Relaxed structures: Pnma GdScO3(110) on P63mc ZnO(10-10)

1 cell of GdScO3(110) on 3 of ZnO(10-10), with [001] along [0001]; the film is strained by −0.8% and −4.6% in the plane and +2.1% along its normal. The learned potential PET-MAD placed the film on the substrate, for up to three pairs of terminations. DFT then relaxed up to 6 Å on each side of the interface, with the rest of the substrate held and the rest of the film rigid, and the same atoms of each slab alone.

The interface (16 Gd, 96 O, 16 Sc and 48 Zn atoms), relaxed in r2SCAN+rVV10:
176
Lattice="0 5.2019 0 -9.6961 0 0 0 0 53.76" pbc="T T F"
O -8.083 3.217 6.625
O -4.851 3.217 6.625
O -1.619 3.217 6.625
Zn -8.087 5.027 6.949
Zn -4.855 5.027 6.949
Zn -1.623 5.027 6.949
Zn -6.467 2.608 7.427
Zn -3.235 2.608 7.427
Zn -0.003 2.608 7.427
O -6.471 0.644 7.554
O -3.239 0.644 7.554
O -0.007 0.644 7.554
O -6.465 3.235 9.383
O -3.233 3.235 9.383
O -0.001 3.235 9.383
Zn -6.465 5.194 9.456
Zn -3.233 5.194 9.456
Zn -0.001 5.194 9.456
O -8.081 0.644 10.332
O -4.849 0.644 10.332
O -1.617 0.644 10.332
Zn -8.081 2.624 10.301
Zn -4.849 2.624 10.301
Zn -1.617 2.624 10.301
Zn -8.08 0.002 12.187
Zn -4.848 0.002 12.187
Zn -1.616 0.002 12.187
O -8.08 3.228 12.187
O -4.848 3.228 12.187
O -1.616 3.228 12.187
O -6.464 0.627 13.12
O -3.232 0.627 13.12
O 0 0.627 13.12
Zn -6.464 2.603 13.12
Zn -3.232 2.603 13.12
Zn 0 2.603 13.12
Zn -6.464 0.002 14.986
Zn -3.232 0.002 14.986
Zn 0 0.002 14.986
O -6.464 3.228 14.986
O -3.232 3.228 14.986
O 0 3.228 14.986
O -8.08 0.627 15.919
O -4.848 0.627 15.919
O -1.616 0.627 15.919
Zn -8.08 2.603 15.919
Zn -4.848 2.603 15.919
Zn -1.616 2.603 15.919
Zn -8.08 0.002 17.785
Zn -4.848 0.002 17.785
Zn -1.616 0.002 17.785
O -8.08 3.228 17.785
O -4.848 3.228 17.785
O -1.616 3.228 17.785
O -6.464 0.627 18.718
O -3.232 0.627 18.718
O 0 0.627 18.718
Zn -6.464 2.603 18.718
Zn -3.232 2.603 18.718
Zn 0 2.603 18.718
Zn -6.464 0.002 20.584
Zn -3.232 0.002 20.584
Zn 0 0.002 20.584
O -6.464 3.228 20.584
O -3.232 3.228 20.584
O 0 3.228 20.584
O -8.08 0.627 21.517
O -4.848 0.627 21.517
O -1.616 0.627 21.517
Zn -8.08 2.603 21.517
Zn -4.848 2.603 21.517
Zn -1.616 2.603 21.517
Zn -8.244 5.198 23.319
Zn -4.752 0.05 23.425
O -8.162 3.243 23.367
O -1.615 3.212 23.394
O -4.802 3.261 23.392
Zn -1.578 5.194 23.422
O -6.534 0.732 23.93
Zn -6.48 2.668 24.206
Zn -3.224 2.569 24.328
Zn -0.018 2.558 24.332
O -3.133 0.599 24.409
O -9.695 0.585 24.503
Zn -6.811 0.066 25.669
O -6.593 3.316 26.065
O -0.126 3.178 26.213
O -3.237 3.087 26.293
O -5.074 0.442 26.383
Zn -3.235 5.088 26.417
Zn -9.586 5.138 26.484
Zn -4.945 2.265 26.845
Zn -1.64 2.22 26.887
Zn -8.159 2.676 27.099
O -7.904 0.724 27.174
O -1.54 0.403 27.416
Gd -5.965 4.649 28.303
O -5.626 2.48 28.628
O -3.902 0.265 28.703
O -8.143 3.619 28.838
Sc -2.248 4.835 29.529
Sc -7.454 1.936 29.688
O -6.384 0.297 30.274
O -9.13 1.268 30.467
Gd -4.391 1.783 30.453
O -2.322 1.027 30.849
O -1.079 3.753 30.811
O -3.872 3.908 30.896
Gd -8.65 4.427 31.074
O -6.699 2.859 31.298
Sc -0.799 1.978 31.828
Sc -5.609 4.494 31.961
O -4.628 0.953 32.554
Gd -2.574 4.644 32.725
O -7.379 5.121 32.883
O -9.043 2.904 33.023
O -0.519 0.331 33.117
O -2.22 2.542 33.318
Gd -6.997 2.026 33.451
O -5.033 3.54 33.665
Sc -3.963 1.912 34.274
Sc -8.812 4.512 34.273
O -2.881 0.266 34.888
Gd -0.948 1.779 35.126
O -5.718 1.266 35.221
O -7.35 3.534 35.405
O -8.603 0.96 35.504
O -0.507 3.845 35.709
Gd -5.308 4.39 35.788
O -3.364 2.883 36.027
Sc -7.138 1.912 36.645
Sc -2.291 4.511 36.643
O -1.214 0.938 37.265
Gd -8.971 4.636 37.501
O -4.075 5.177 37.582
O -5.674 2.862 37.789
O -6.929 0.289 37.883
O -8.559 2.557 38.072
Gd -3.632 2.042 38.164
O -1.703 3.556 38.402
Sc -0.618 1.912 39.017
Sc -5.467 4.512 39.016
O -9.232 0.266 39.631
Gd -7.299 1.779 39.869
O -2.373 1.266 39.964
O -4.005 3.534 40.148
O -5.258 0.96 40.246
O -6.858 3.845 40.452
Gd -1.963 4.39 40.53
O -0.019 2.883 40.77
Sc -3.793 1.912 41.388
Sc -8.642 4.511 41.386
O -7.547 0.939 41.949
Gd -5.595 4.636 42.194
O -0.711 5.175 42.293
O -2.353 2.948 42.476
O -3.587 0.283 42.597
Gd -0.363 2.044 42.842
O -5.218 2.567 42.791
O -8.059 3.533 43.12
Sc -6.989 1.906 43.643
Sc -2.139 4.559 43.817
O -5.927 0.267 44.307
Gd -3.986 1.878 44.601
O -8.757 1.205 44.705
O -1.913 1.134 44.782
O -0.585 3.562 44.793
O -3.54 3.902 45.16
Gd -8.222 4.311 45.261
O -6.378 2.93 45.375
Sc -0.489 1.992 45.926
Sc -5.195 4.658 45.992
O -4.658 1.259 46.66
O -6.972 5.01 47.037
O -8.774 2.729 47.061
Gd -6.773 1.894 47.219

The strained slab of Pnma GdScO3(110) alone (16 Gd, 48 O and 16 Sc atoms), relaxed in r2SCAN+rVV10:
80
Lattice="0 5.2019 0 -9.6961 0 0 0 0 32" pbc="T T F"
Gd -5.914 4.478 6.521
O -3.877 0.108 6.71
O -5.728 2.358 6.698
O -8.041 3.816 7.113
Sc -7.484 2.026 7.777
Sc -2.471 4.583 7.857
O -6.323 0.288 8.411
Gd -4.46 1.69 8.53
O -9.129 1.297 8.636
O -2.382 0.935 9
O -1.096 3.705 9.036
O -3.931 3.823 9.05
Gd -8.682 4.443 9.219
O -6.709 2.831 9.456
Sc -0.835 1.929 9.988
Sc -5.665 4.473 10.144
O -4.638 0.917 10.696
Gd -2.61 4.612 10.947
O -7.411 5.096 11.05
O -9.087 2.862 11.212
O -0.571 0.303 11.308
O -2.265 2.504 11.489
Gd -7.043 2.006 11.607
O -5.064 3.516 11.837
Sc -4.007 1.881 12.442
Sc -8.855 4.481 12.441
O -2.924 0.234 13.056
Gd -0.992 1.748 13.294
O -5.761 1.234 13.389
O -7.393 3.503 13.573
O -8.646 0.928 13.672
O -0.55 3.813 13.877
Gd -5.351 4.359 13.956
O -3.408 2.851 14.195
Sc -7.181 1.881 14.813
Sc -2.334 4.48 14.811
O -1.258 0.906 15.433
Gd -9.015 4.605 15.669
O -4.118 5.146 15.75
O -5.717 2.831 15.957
O -6.972 0.258 16.052
O -8.603 2.525 16.24
Gd -3.675 2.01 16.332
O -1.746 3.525 16.57
Sc -0.662 1.881 17.185
Sc -5.51 4.481 17.184
O -9.275 0.234 17.799
Gd -7.343 1.748 18.037
O -2.416 1.234 18.132
O -4.048 3.503 18.316
O -5.301 0.928 18.415
O -6.902 3.813 18.62
Gd -2.006 4.359 18.698
O -0.063 2.851 18.938
Sc -3.836 1.881 19.556
Sc -8.685 4.48 19.554
O -7.59 0.907 20.117
Gd -5.638 4.605 20.362
O -0.754 5.144 20.461
O -2.396 2.917 20.644
O -3.631 0.252 20.765
Gd -0.406 2.013 21.01
O -5.261 2.536 20.959
O -8.102 3.502 21.288
Sc -7.033 1.875 21.811
Sc -2.182 4.528 21.985
O -5.97 0.236 22.475
Gd -4.029 1.846 22.769
O -8.8 1.173 22.873
O -1.957 1.102 22.95
O -0.628 3.531 22.962
O -3.584 3.87 23.328
Gd -8.266 4.279 23.429
O -6.421 2.899 23.543
Sc -0.532 1.961 24.094
Sc -5.238 4.626 24.16
O -4.702 1.228 24.828
O -8.818 2.698 25.229
O -7.015 4.978 25.205
Gd -6.816 1.862 25.387

The strained slab of Pnma GdScO3(110) alone (16 Gd, 48 O and 16 Sc atoms), relaxed in r2SCAN+rVV10:
80
Lattice="0 5.2019 0 -9.6961 0 0 0 0 33.6" pbc="T T F"
O -4.875 4.217 7.247
Gd -4.529 1.052 7.712
O -6.648 1.691 7.721
O -2.512 2.251 7.891
Sc -6.152 3.485 8.473
Sc -1.41 0.878 8.692
O -9.642 4.774 8.98
Gd -7.88 0.945 9.443
O -3.116 0.217 9.473
O -4.836 2.509 9.707
O -5.952 5.1 9.833
Gd -2.794 3.298 9.935
O -7.671 3.036 9.958
O -0.771 2.002 10.196
Sc -9.41 3.697 10.78
Sc -4.53 0.894 10.935
O -8.364 0.07 11.539
O -1.484 4.255 11.737
Gd -6.412 3.689 11.751
O -3.08 1.942 12.001
O -4.335 4.521 12.176
O -5.963 1.584 12.283
Gd -0.99 1.142 12.388
O -8.762 2.664 12.599
Sc -7.709 0.998 13.246
Sc -2.861 3.598 13.245
O -6.627 4.553 13.86
Gd -4.694 0.865 14.098
O -9.464 0.352 14.193
O -1.399 2.62 14.377
O -2.652 0.046 14.475
O -4.253 2.931 14.681
Gd -9.054 3.476 14.759
O -7.11 1.969 14.999
Sc -1.188 0.998 15.617
Sc -6.036 3.597 15.615
O -4.96 0.024 16.236
Gd -3.021 3.723 16.473
O -7.821 4.263 16.554
O -9.42 1.948 16.761
O -0.979 4.577 16.855
O -2.609 1.643 17.044
Gd -7.378 1.128 17.136
O -5.449 2.642 17.373
Sc -4.364 0.998 17.989
Sc -9.213 3.598 17.988
O -3.282 4.553 18.603
Gd -1.349 0.865 18.841
O -6.119 0.352 18.936
O -7.75 2.62 19.12
O -9.004 0.046 19.218
O -0.908 2.931 19.423
Gd -5.709 3.476 19.502
O -3.765 1.969 19.741
Sc -7.539 0.998 20.36
Sc -2.691 3.597 20.358
O -1.598 0.058 20.965
Gd -9.411 3.743 21.197
O -4.469 4.227 21.269
O -6.042 1.938 21.376
O -7.354 4.544 21.6
Gd -4.006 1.094 21.819
O -8.91 1.696 21.893
O -2.078 2.667 22.059
Sc -5.883 3.493 22.636
Sc -1.013 1.095 22.792
O -9.63 4.607 23.366
O -2.763 0.396 23.568
Gd -7.627 0.673 23.65
O -4.449 2.491 23.706
O -5.611 5.106 23.879
O -7.282 2.761 24.117
Gd -2.563 3.548 24.122
O -0.843 2.197 24.613
Sc -9.013 3.451 24.856
Sc -4.266 0.879 25.082
O -7.896 4.816 25.666
Gd -5.883 3.628 25.815
O -3.783 4.282 25.819
O -5.501 1.649 26.334
